Relaxed structures: Hf3Zr9O4

In Hf3Zr9O4, one O atom in 8 (next to 3 Hf and 3 Zr) was replaced by F, P or S. All runs used one cell of 32 atoms, in which the atoms and the lattice relaxed.

Hf3Zr9O4 (R32), relaxed in r2SCAN:
{"group": "R32", "cell": {"a": 5.631, "c": 31.046}, "sites": [["Hf", "9d", 0, 0.3387, 0], ["O", "6c", 0, 0, 0.2088], ["O", "6c", 0, 0, 0.3734], ["Zr", "9e", 0, 0.3422, 0.5], ["Zr", "18f", 0.0002, 0.6596, 0.0829]]}

Hf3Zr9O4 (R32), relaxed in PBEsol:
{"group": "R32", "cell": {"a": 5.57, "c": 30.826}, "sites": [["Hf", "9d", 0, 0.3379, 0], ["O", "6c", 0, 0, 0.2087], ["O", "6c", 0, 0, 0.3737], ["Zr", "9e", 0, 0.3416, 0.5], ["Zr", "18f", 0.0005, 0.6602, 0.083]]}

Hf3Zr9O4 (R32), relaxed in r2SCAN+D3(BJ):
{"group": "R32", "cell": {"a": 5.607, "c": 30.916}, "sites": [["Hf", "9d", 0, 0.3382, 0], ["O", "6c", 0, 0, 0.2088], ["O", "6c", 0, 0, 0.3734], ["Zr", "9e", 0, 0.3416, 0.5], ["Zr", "18f", 0.0002, 0.6601, 0.0829]]}

F substituting for O (next to 3 Hf and 3 Zr) in Hf3Zr9O4 (R32), 1 in 8, relaxed in r2SCAN:
{"group": "R3", "cell": {"a": 5.646, "c": 62.176}, "sites": [["F", "3a", 0, 0, 0.3129], ["Hf", "9b", 0, 0.6611, 0.5], ["Hf", "9b", 0.0023, 0.6576, 0.3339], ["O", "3a", 0, 0, 0.1046], ["O", "3a", 0, 0, 0.1866], ["O", "3a", 0, 0, 0.3959], ["O", "3a", 0, 0, 0.6039], ["O", "3a", 0, 0, 0.6872], ["O", "3a", 0, 0, 0.8133], ["O", "3a", 0, 0, 0.8954], ["Zr", "9b", 0.0001, 0.6578, 0.7502], ["Zr", "9b", 0.0002, 0.3409, 0.4587], ["Zr", "9b", 0.0013, 0.3419, 0.0417], ["Zr", "9b", 0.0042, 0.3435, 0.2914], ["Zr", "9b", 0.0077, 0.3338, 0.8746], ["Zr", "9b", 0.0089, 0.6752, 0.583]]}

F substituting for O (next to 3 Hf and 3 Zr) in Hf3Zr9O4 (R32), 1 in 8, relaxed in PBEsol:
{"group": "R3", "cell": {"a": 5.585, "c": 61.716}, "sites": [["F", "3a", 0, 0, 0.6872], ["Hf", "9b", 0.0048, 0.6714, 0.8334], ["Hf", "9b", 0.0114, 0.6766, 0.9994], ["O", "3a", 0, 0, 0.1046], ["O", "3a", 0, 0, 0.1868], ["O", "3a", 0, 0, 0.3126], ["O", "3a", 0, 0, 0.3962], ["O", "3a", 0, 0, 0.6041], ["O", "3a", 0, 0, 0.8133], ["O", "3a", 0, 0, 0.8955], ["Zr", "9b", 0.0004, 0.6589, 0.7503], ["Zr", "9b", 0.0008, 0.3407, 0.4587], ["Zr", "9b", 0.0071, 0.3338, 0.8747], ["Zr", "9b", 0.0079, 0.3341, 0.2916], ["Zr", "9b", 0.0083, 0.6748, 0.5831], ["Zr", "9b", 0.0102, 0.3367, 0.0421]]}

F substituting for O (next to 3 Hf and 3 Zr) in Hf3Zr9O4 (R32), 1 in 8, relaxed in r2SCAN+D3(BJ):
{"group": "R3", "cell": {"a": 5.62, "c": 61.908}, "sites": [["F", "3a", 0, 0, 0.687], ["Hf", "9b", 0.0051, 0.6718, 0.8334], ["Hf", "9b", 0.011, 0.6758, 0.9994], ["O", "3a", 0, 0, 0.1046], ["O", "3a", 0, 0, 0.1867], ["O", "3a", 0, 0, 0.3128], ["O", "3a", 0, 0, 0.3961], ["O", "3a", 0, 0, 0.6041], ["O", "3a", 0, 0, 0.8134], ["O", "3a", 0, 0, 0.8954], ["Zr", "9b", 0.0003, 0.6589, 0.7503], ["Zr", "9b", 0.0005, 0.3404, 0.4587], ["Zr", "9b", 0.007, 0.3335, 0.8747], ["Zr", "9b", 0.008, 0.3345, 0.2917], ["Zr", "9b", 0.0083, 0.6749, 0.5831], ["Zr", "9b", 0.0099, 0.3371, 0.042]]}

P substituting for O (next to 3 Hf and 3 Zr) in Hf3Zr9O4 (R32), 1 in 8, relaxed in r2SCAN:
{"group": "R3", "cell": {"a": 5.664, "c": 63.268}, "sites": [["Hf", "9b", 0.0059, 0.6724, 0.8329], ["Hf", "9b", 0.0123, 0.6787, 0.67], ["O", "3a", 0, 0, 0.1054], ["O", "3a", 0, 0, 0.1858], ["O", "3a", 0, 0, 0.3975], ["O", "3a", 0, 0, 0.6012], ["O", "3a", 0, 0, 0.6897], ["O", "3a", 0, 0, 0.8133], ["O", "3a", 0, 0, 0.8938], ["P", "3a", 0, 0, 0.3128], ["Zr", "9b", 0.0001, 0.3433, 0.0436], ["Zr", "9b", 0.0003, 0.6578, 0.2478], ["Zr", "9b", 0.0034, 0.3462, 0.2887], ["Zr", "9b", 0.0074, 0.3334, 0.8734], ["Zr", "9b", 0.0075, 0.3333, 0.7924], ["Zr", "9b", 0.0093, 0.6757, 0.0848]]}

P substituting for O (next to 3 Hf and 3 Zr) in Hf3Zr9O4 (R32), 1 in 8, relaxed in PBEsol:
{"group": "R3", "cell": {"a": 5.603, "c": 62.792}, "sites": [["Hf", "9b", 0.0052, 0.6717, 0.8329], ["Hf", "9b", 0.0141, 0.6801, 0.6699], ["O", "3a", 0, 0, 0.1053], ["O", "3a", 0, 0, 0.1859], ["O", "3a", 0, 0, 0.3975], ["O", "3a", 0, 0, 0.6011], ["O", "3a", 0, 0, 0.6899], ["O", "3a", 0, 0, 0.8132], ["O", "3a", 0, 0, 0.8939], ["P", "3a", 0, 0, 0.3128], ["Zr", "9b", 0.0002, 0.6588, 0.2477], ["Zr", "9b", 0.0003, 0.3405, 0.459], ["Zr", "9b", 0.0027, 0.3476, 0.2887], ["Zr", "9b", 0.0073, 0.3338, 0.8735], ["Zr", "9b", 0.0087, 0.6752, 0.0848], ["Zr", "9b", 0.0094, 0.3335, 0.3771]]}

P substituting for O (next to 3 Hf and 3 Zr) in Hf3Zr9O4 (R32), 1 in 8, relaxed in r2SCAN+D3(BJ):
{"group": "R3", "cell": {"a": 5.639, "c": 62.984}, "sites": [["Hf", "9b", 0.0001, 0.6613, 0.5004], ["Hf", "9b", 0.0006, 0.6544, 0.6634], ["O", "3a", 0, 0, 0.1061], ["O", "3a", 0, 0, 0.1867], ["O", "3a", 0, 0, 0.3103], ["O", "3a", 0, 0, 0.3988], ["O", "3a", 0, 0, 0.6025], ["O", "3a", 0, 0, 0.8142], ["O", "3a", 0, 0, 0.8946], ["P", "3a", 0, 0, 0.6872], ["Zr", "9b", 0, 0.3403, 0.4599], ["Zr", "9b", 0.0002, 0.6583, 0.2486], ["Zr", "9b", 0.007, 0.3333, 0.8743], ["Zr", "9b", 0.0085, 0.6748, 0.0855], ["Zr", "9b", 0.0093, 0.3334, 0.2897], ["Zr", "9b", 0.0132, 0.3361, 0.0446]]}

S substituting for O (next to 3 Hf and 3 Zr) in Hf3Zr9O4 (R32), 1 in 8, relaxed in r2SCAN:
{"group": "R3", "cell": {"a": 5.663, "c": 63.011}, "sites": [["Hf", "9b", 0.0002, 0.6551, 0.3361], ["Hf", "9b", 0.0059, 0.6725, 0.8329], ["O", "3a", 0, 0, 0.1052], ["O", "3a", 0, 0, 0.186], ["O", "3a", 0, 0, 0.3971], ["O", "3a", 0, 0, 0.6018], ["O", "3a", 0, 0, 0.6892], ["O", "3a", 0, 0, 0.8133], ["O", "3a", 0, 0, 0.8942], ["S", "3a", 0, 0, 0.3129], ["Zr", "9b", 0, 0.3409, 0.459], ["Zr", "9b", 0.0003, 0.3426, 0.0432], ["Zr", "9b", 0.0032, 0.3455, 0.2892], ["Zr", "9b", 0.0077, 0.3336, 0.8737], ["Zr", "9b", 0.0093, 0.6759, 0.0845], ["Zr", "9b", 0.0093, 0.676, 0.5815]]}

S substituting for O (next to 3 Hf and 3 Zr) in Hf3Zr9O4 (R32), 1 in 8, relaxed in PBEsol:
{"group": "R3", "cell": {"a": 5.601, "c": 62.54}, "sites": [["Hf", "9b", 0.0001, 0.6542, 0.336], ["Hf", "9b", 0.0051, 0.6717, 0.8329], ["O", "3a", 0, 0, 0.1052], ["O", "3a", 0, 0, 0.1861], ["O", "3a", 0, 0, 0.3971], ["O", "3a", 0, 0, 0.6017], ["O", "3a", 0, 0, 0.6894], ["O", "3a", 0, 0, 0.8131], ["O", "3a", 0, 0, 0.8942], ["S", "3a", 0, 0, 0.3128], ["Zr", "9b", 0.0003, 0.3405, 0.4589], ["Zr", "9b", 0.0025, 0.3465, 0.2892], ["Zr", "9b", 0.0075, 0.334, 0.8737], ["Zr", "9b", 0.0083, 0.6749, 0.5815], ["Zr", "9b", 0.0085, 0.3334, 0.3767], ["Zr", "9b", 0.0087, 0.6753, 0.0845]]}

S substituting for O (next to 3 Hf and 3 Zr) in Hf3Zr9O4 (R32), 1 in 8, relaxed in r2SCAN+D3(BJ):
{"group": "R3", "cell": {"a": 5.638, "c": 62.734}, "sites": [["Hf", "9b", 0.0054, 0.672, 0.833], ["Hf", "9b", 0.012, 0.6786, 0.6694], ["O", "3a", 0, 0, 0.1052], ["O", "3a", 0, 0, 0.186], ["O", "3a", 0, 0, 0.3971], ["O", "3a", 0, 0, 0.6018], ["O", "3a", 0, 0, 0.6892], ["O", "3a", 0, 0, 0.8133], ["O", "3a", 0, 0, 0.8942], ["S", "3a", 0, 0, 0.3129], ["Zr", "9b", 0, 0.6581, 0.2482], ["Zr", "9b", 0, 0.3403, 0.4589], ["Zr", "9b", 0.0003, 0.342, 0.0432], ["Zr", "9b", 0.0026, 0.3457, 0.2892], ["Zr", "9b", 0.0072, 0.3336, 0.8737], ["Zr", "9b", 0.0086, 0.6752, 0.0845]]}
